Relaxed surfaces of KSr2Ir6As4Si2 (I4/mmm)

Miller indices refer to the conventional cell with roughly a = 4.1 Å, c = 36.0 Å. A slab's termination, or an adsorbate's site, needn't be the most stable one. Unless it was free, the lattice is the bulk crystal's, which may come from another functional.

A (001) slab (8 As, 12 Ir, 2 K, 4 Si and 4 Sr atoms), relaxed in r2SCAN:
30
Lattice="5.7703 0 0 0 5.7703 0 0 0 33.5652" pbc="T T F"
K 0 0 8.176
As 2.885 0 9.688
As 0 2.885 9.688
Ir 1.448 1.449 11.1
Ir 4.322 1.449 11.1
Ir 1.448 4.322 11.1
Ir 4.322 4.322 11.1
As 0 0 12.434
As 2.885 2.885 12.476
Sr 2.885 0 13.988
Sr 0 2.885 13.992
Si 0 0 15.592
Si 2.885 2.885 15.581
Ir 1.445 1.443 16.783
Ir 4.325 1.443 16.783
Ir 1.445 4.328 16.783
Ir 4.325 4.328 16.783
Si 2.885 0 17.984
Si 0 2.885 17.973
Sr 0 0 19.573
Sr 2.885 2.885 19.577
As 2.885 0 21.089
As 0 2.885 21.131
Ir 1.448 1.437 22.465
Ir 4.322 1.437 22.465
Ir 1.448 4.334 22.465
Ir 4.322 4.334 22.465
As 0 0 23.877
As 2.885 2.885 23.877
K 0 2.885 25.389

A (118) slab (20 As, 30 Ir, 5 K, 10 Si and 10 Sr atoms), relaxed in r2SCAN with the first 27 atoms held:
75
Lattice="5.7703 0 0 2.8851 21.3863 0 0 0 27.6115" pbc="T T F"
As 5.77 16.662 11.606
Sr 2.885 11.491 11.718
Si 5.77 6.574 11.993
Ir 4.328 14.703 12.063
Ir 7.213 14.703 12.063
As 5.77 12.78 12.544
K 2.885 18.272 12.638
As 2.885 2.379 12.732
Ir 1.443 0.456 13.213
Ir 4.328 0.456 13.213
Si 2.885 8.585 13.283
Sr 5.77 3.668 13.558
As 5.77 19.883 13.671
Ir 1.443 6.801 13.853
Ir 4.328 6.801 13.853
As 2.885 15.105 14.035
Sr 5.77 9.934 14.147
Si 2.885 5.017 14.422
Ir 4.328 13.146 14.492
Ir 7.213 13.146 14.492
As 2.885 11.223 14.973
K 5.77 16.716 15.067
As 5.77 0.822 15.161
Ir 4.328 20.285 15.642
Ir 7.213 20.285 15.642
Si 5.77 7.028 15.712
Sr 2.885 2.111 15.987
K 5.77 1.429 7.438
As 2.885 5.951 7.764
Sr 5.77 7.255 8.303
Si 2.885 11.686 8.324
Ir 1.502 4.176 8.646
Ir 4.268 4.176 8.646
As 2.885 2.184 8.852
Sr 5.77 13.3 8.946
As 2.885 18.01 8.968
Ir 1.429 10.114 9.126
Ir 4.341 10.114 9.126
Si 2.885 8.294 9.505
Ir 4.319 16.325 9.761
Ir 7.222 16.325 9.761
K 5.77 19.852 10.029
As 2.885 14.43 10.071
As 5.77 4.107 10.458
Ir 1.413 2.086 10.829
Ir 4.358 2.086 10.829
Si 5.77 10.189 10.921
Sr 2.885 5.363 11.122
As 5.77 0.093 11.21
Ir 1.442 8.357 11.42
Ir 4.328 8.357 11.42
As 2.885 18.292 16.128
Ir 1.44 5.243 16.285
Ir 4.33 5.243 16.285
As 5.77 13.454 16.493
Sr 2.885 8.231 16.597
Si 5.77 3.412 16.781
Ir 4.351 11.465 16.869
Ir 7.189 11.465 16.869
As 5.77 9.458 17.236
As 5.77 20.589 17.629
K 2.885 15.055 18.03
Ir 4.338 18.693 17.952
Ir 7.203 18.693 17.952
Si 2.885 5.302 18.198
Ir 1.426 3.484 18.58
Ir 4.345 3.484 18.58
As 5.77 17.015 18.738
Sr 5.77 0.292 18.813
As 2.885 11.391 18.861
Ir 1.484 9.426 19.062
Ir 4.287 9.426 19.062
Si 2.885 1.914 19.385
Sr 5.77 6.338 19.421
As 2.885 7.654 19.892

A (101) slab (12 As, 18 Ir, 3 K, 6 Si and 6 Sr atoms), relaxed in r2SCAN:
45
Lattice="4.0802 0 0 -2.0401 18.1204 0 0 0 27.292" pbc="T T F"
As 2.04 2.398 7.616
Sr 2.04 5.74 7.806
Si 2.04 8.945 8.069
Ir 0 3.322 8.263
Ir 0 8.325 8.619
As 2.04 13.154 8.851
K 2.04 17.9 9.189
Ir 0 14.265 9.303
Ir 2.04 3.061 10.175
Sr 0 11.078 10.27
As 0 4.354 10.385
Si 0 6.977 10.522
Ir 2.04 8.069 10.53
Ir 2.04 14.231 11.164
As 0 15.582 11.299
As 2.04 1.306 11.87
Ir 0 2.647 12.148
Si 2.04 9.281 12.537
Sr 2.04 5.457 12.642
Ir 0 8.086 12.62
As 2.04 12.631 12.916
Ir 0 13.978 13.173
K 2.04 17.202 13.646
Ir 2.04 2.305 14.119
As 0 3.652 14.376
Ir 2.04 8.197 14.672
Sr 0 10.826 14.65
Si 0 7.002 14.755
Ir 2.04 13.636 15.144
As 0 14.977 15.421
As 2.04 0.701 15.993
Ir 0 2.052 16.128
Ir 0 8.214 16.762
Si 2.04 9.306 16.77
As 2.04 11.929 16.907
Sr 2.04 5.205 17.022
Ir 0 13.222 17.117
Ir 2.04 2.018 17.989
K 2.04 16.504 18.103
As 0 3.129 18.441
Ir 2.04 7.958 18.673
Ir 2.04 12.961 19.029
Si 0 7.338 19.223
Sr 0 10.542 19.486
As 0 13.884 19.676

A (107) slab (16 As, 24 Ir, 4 K, 8 Si and 8 Sr atoms), relaxed in r2SCAN:
60
Lattice="4.0802 0 0 -2.0401 22.981 0 0 0 28.2334" pbc="T T F"
Si 0 6.715 7.74
Sr 2.04 4.041 8.204
Ir 2.04 7.168 8.634
Ir 2.04 0.466 8.859
As 0 1.682 8.875
As 0 21.006 9.031
Ir 2.04 14.316 9.279
As 2.04 11.959 9.548
K 2.04 18.19 9.454
Sr 0 9.402 9.635
As 0 15.356 9.788
Ir 2.04 21.843 9.976
Ir 0 5.829 10.112
Ir 0 12.892 10.527
Si 0 3.525 10.818
Si 2.04 6.691 10.876
Ir 0 20.542 11.534
Ir 2.04 4.426 11.603
Sr 2.04 1.095 11.678
Ir 2.04 11.468 11.97
As 0 18.238 12.348
As 2.04 21.603 12.352
As 2.04 9.082 12.542
K 2.04 15.419 12.545
As 0 12.508 12.886
Ir 0 3.2 13.237
Ir 2.04 19.325 13.202
Sr 0 6.673 13.349
Ir 0 10.103 13.43
Si 2.04 4.136 13.936
Si 0 1.097 14.297
Ir 0 18.11 14.803
Sr 0 21.541 14.884
Ir 2.04 2.032 14.996
Ir 2.04 8.888 15.031
As 0 15.705 15.347
K 2.04 12.795 15.688
As 2.04 19.132 15.691
As 2.04 6.61 15.881
As 0 9.976 15.886
Ir 2.04 16.746 16.264
Ir 0 0.807 16.631
Sr 0 4.137 16.555
Ir 0 7.672 16.699
Si 2.04 1.707 17.415
Si 2.04 21.522 17.357
Ir 0 15.322 17.707
Ir 0 22.384 18.121
Ir 2.04 6.37 18.257
As 0 12.857 18.445
Sr 0 18.811 18.599
As 2.04 16.254 18.686
K 2.04 10.023 18.779
Ir 2.04 13.898 18.955
As 0 7.208 19.203
As 2.04 3.55 19.358
Ir 0 4.767 19.374
Ir 2.04 21.045 19.6
Sr 0 1.192 20.029
Si 0 21.499 20.493
